Relaxed structures: I4/mmm HfH2(112) on P6222 TaGe2(10-10)

2 cells of HfH2(112) on 1 of TaGe2(10-10), with [1-10] along [1-210]; the film is strained by +3.4% and +1.4% in the plane and −2.5% along its normal. The learned potential PET-MAD placed the film on the substrate, for up to three pairs of terminations. DFT then relaxed up to 6 Å on each side of the interface, with the rest of the substrate held and the rest of the film rigid, and the same atoms of each slab alone.

The interface (18 Ge, 28 H, 14 Hf and 9 Ta atoms), relaxed in r2SCAN+rVV10:
69
Lattice="4.9481 0 0 0 6.7315 0 0 0 36" pbc="T T F"
Ge 0.995 0.06 6.519
Ge 3.964 4.441 6.508
Ge 2.485 2.247 7.161
Ta 3.64 0.02 7.977
Ta 1.31 4.469 7.975
Ge 0.008 2.243 8.423
Ge 1.2 0.03 9.328
Ge 3.748 4.451 9.322
Ta 2.473 2.242 10.104
Ge 1.216 4.497 10.742
Ge 3.736 6.718 10.743
Ge 4.947 2.243 11.407
Ta 1.237 0 12.198
Ta 3.711 4.488 12.198
Ge 2.474 2.244 12.938
Ge 3.695 0.002 13.614
Ge 1.277 4.508 13.67
Ta 0.021 2.233 14.325
Ge 3.696 4.465 15.024
Ge 1.28 0.006 15.149
Ge 2.475 2.259 15.746
Ta 3.751 0.031 16.344
Ta 1.276 4.5 16.558
Ge 0.109 2.036 17.38
Ge 3.771 4.482 17.808
Ge 2.207 6.383 18.396
Ta 2.485 2.26 18.514
Hf 4.799 6.524 19.488
H 3.723 1.634 19.877
H 1.244 1.697 19.878
Hf 4.934 3.313 19.916
H 1.023 4.949 19.982
H 3.958 4.956 20.24
Hf 2.428 4.982 21.355
H 1.214 6.681 21.374
H 3.678 6.696 21.385
Hf 2.465 1.613 21.479
H 1.242 3.309 21.543
H 3.683 3.301 21.546
Hf 4.944 0.01 23.027
H 1.189 5.072 23.015
H 3.727 5.068 23.004
H 1.184 1.704 23.057
H 3.748 1.703 23.058
Hf 4.94 3.375 23.116
H 1.269 0.144 24.64
H 3.668 0.143 24.64
Hf 2.469 1.826 24.64
H 1.269 3.509 24.64
H 3.668 3.509 24.64
Hf 2.469 5.191 24.64
Hf 4.944 0.266 26.187
H 1.234 1.941 26.235
H 3.706 1.942 26.234
Hf 4.944 3.632 26.187
H 1.234 5.307 26.235
H 3.706 5.307 26.234
H 1.368 0.322 27.722
H 3.576 0.324 27.718
H 1.368 3.688 27.722
H 3.576 3.689 27.718
Hf 2.473 2.002 27.915
Hf 2.473 5.368 27.915
Hf 4.943 0.363 29.057
Hf 4.943 3.729 29.057
H 1.152 2.037 29.491
H 3.793 2.04 29.494
H 1.152 5.403 29.491
H 3.793 5.406 29.494

The slab of P6222 TaGe2(10-10) alone (18 Ge and 9 Ta atoms), relaxed in r2SCAN+rVV10:
27
Lattice="4.9481 0 0 0 6.7315 0 0 0 25.6" pbc="T T F"
Ge 3.964 4.441 6.948
Ge 0.995 0.06 6.958
Ge 2.485 2.247 7.6
Ta 3.64 0.02 8.416
Ta 1.31 4.469 8.415
Ge 0.008 2.243 8.862
Ge 1.2 0.03 9.767
Ge 3.748 4.451 9.761
Ta 2.473 2.242 10.543
Ge 1.216 4.497 11.181
Ge 3.736 6.718 11.182
Ge 4.947 2.243 11.846
Ta 1.237 0 12.637
Ta 3.711 4.488 12.637
Ge 2.474 2.244 13.378
Ge 1.261 4.511 14.101
Ge 3.686 6.708 14.101
Ta 0 2.243 14.76
Ge 1.261 0.016 15.565
Ge 3.687 4.471 15.564
Ge 2.474 2.244 16.065
Ta 3.712 0.025 16.919
Ta 1.237 4.463 16.921
Ge 0 2.243 17.757
Ge 3.483 4.627 18.563
Ge 1.471 6.59 18.566
Ta 2.474 2.244 18.668

The strained slab of I4/mmm HfH2(112) alone (28 H and 14 Hf atoms), relaxed in r2SCAN+rVV10:
42
Lattice="4.9481 0 0 0 6.7315 0 0 0 23.04" pbc="T T F"
H 0.966 2.013 6.666
H 3.626 2.013 6.666
H 0.966 5.379 6.666
H 3.626 5.379 6.666
Hf 4.77 0.321 7.021
Hf 4.77 3.687 7.021
Hf 2.295 2.052 8.223
Hf 2.295 5.417 8.223
H 1.151 0.368 8.405
H 3.44 0.368 8.405
H 1.151 3.734 8.405
H 3.44 3.734 8.405
H 1.065 2.118 9.925
H 3.525 2.118 9.925
H 1.065 5.484 9.925
H 3.525 5.484 9.925
Hf 4.769 0.441 9.959
Hf 4.769 3.807 9.959
H 1.095 0.508 11.525
H 3.494 0.507 11.524
Hf 2.294 2.19 11.525
H 1.095 3.874 11.525
H 3.494 3.873 11.524
Hf 2.294 5.556 11.525
Hf 4.769 0.63 13.072
H 1.059 2.306 13.12
H 3.531 2.306 13.118
Hf 4.769 3.996 13.072
H 1.059 5.671 13.12
H 3.531 5.672 13.118
H 1.194 0.687 14.606
H 3.401 0.688 14.602
H 1.194 4.052 14.606
H 3.401 4.054 14.602
Hf 2.299 2.367 14.8
Hf 2.299 5.733 14.8
Hf 4.769 0.728 15.941
Hf 4.769 4.093 15.941
H 0.978 2.402 16.376
H 3.619 2.405 16.378
H 0.978 5.768 16.376
H 3.619 5.77 16.378

The interface (18 Ge, 28 H, 14 Hf and 9 Ta atoms), relaxed in r2SCAN+rVV10:
69
Lattice="4.9481 0 0 0 6.7315 0 0 0 38.4" pbc="T T F"
Ta 0.004 2.245 7.693
Ge 3.917 4.648 7.813
Ge 1.057 6.578 7.821
Ge 2.481 2.251 8.556
Ta 3.73 0.016 9.456
Ta 1.221 4.473 9.46
Ge 0.005 2.243 10.303
Ge 1.241 0.014 10.805
Ge 3.709 4.473 10.802
Ta 2.472 2.244 11.582
Ge 1.215 4.511 12.266
Ge 3.738 6.708 12.267
Ge 0 2.244 12.975
Ta 1.237 0 13.716
Ta 3.711 4.488 13.716
Ge 2.465 2.253 14.486
Ge 3.696 0.025 15.128
Ge 1.256 4.513 15.19
Ta 0.012 2.248 15.874
Ge 3.663 4.464 16.541
Ge 1.314 0.043 16.624
Ge 2.489 2.281 17.343
Ta 3.791 0.02 17.842
Ta 1.156 4.533 18.012
Ge 0.098 2.147 18.839
Ge 3.483 4.422 19.313
Ge 2.11 6.645 19.743
Hf 4.721 0.05 20.921
H 3.597 1.767 21.233
H 0.983 1.746 21.324
Hf 4.821 3.373 21.354
H 0.923 5.07 21.37
H 3.846 5.116 21.578
H 1.105 0.099 22.785
H 3.557 0.12 22.778
Hf 2.339 1.756 22.775
Hf 2.326 5.167 22.759
H 1.173 3.479 22.895
H 3.517 3.457 22.88
Hf 4.817 0.185 24.423
H 1.077 1.872 24.424
H 3.601 1.876 24.422
H 1.067 5.242 24.404
H 3.614 5.237 24.395
Hf 4.82 3.53 24.503
H 1.148 0.312 26.02
H 3.547 0.311 26.02
Hf 2.348 1.994 26.02
H 1.148 3.678 26.02
H 3.547 3.677 26.02
Hf 2.348 5.36 26.02
Hf 4.823 0.434 27.567
H 1.113 2.11 27.615
H 3.585 2.11 27.614
Hf 4.823 3.8 27.567
H 1.113 5.475 27.615
H 3.585 5.476 27.614
H 1.247 0.491 29.102
H 3.455 0.492 29.098
H 1.247 3.856 29.102
H 3.455 3.858 29.098
Hf 2.353 2.171 29.295
Hf 2.353 5.537 29.295
Hf 4.822 0.532 30.437
Hf 4.822 3.897 30.437
H 1.031 2.206 30.871
H 3.672 2.209 30.874
H 1.031 5.572 30.871
H 3.672 5.574 30.874

The slab of P6222 TaGe2(10-10) alone (18 Ge and 9 Ta atoms), relaxed in r2SCAN+rVV10:
27
Lattice="4.9481 0 0 0 6.7315 0 0 0 25.6" pbc="T T F"
Ta 0.004 2.245 6.955
Ge 3.917 4.648 7.075
Ge 1.057 6.578 7.083
Ge 2.481 2.251 7.819
Ta 3.73 0.016 8.718
Ta 1.221 4.473 8.723
Ge 0.005 2.243 9.566
Ge 1.241 0.014 10.068
Ge 3.709 4.473 10.065
Ta 2.472 2.244 10.844
Ge 1.215 4.511 11.528
Ge 3.738 6.708 11.529
Ge 0 2.244 12.238
Ta 1.237 0 12.978
Ta 3.711 4.488 12.978
Ge 2.474 2.244 13.749
Ge 1.26 4.501 14.444
Ge 3.689 6.719 14.443
Ta 0.001 2.244 15.074
Ge 1.293 0.041 15.881
Ge 3.657 4.447 15.879
Ge 2.475 2.244 16.65
Ta 3.822 0.006 17.216
Ta 1.127 4.482 17.219
Ge 0.002 2.242 18.064
Ge 1.527 0.02 18.701
Ge 3.425 4.467 18.697
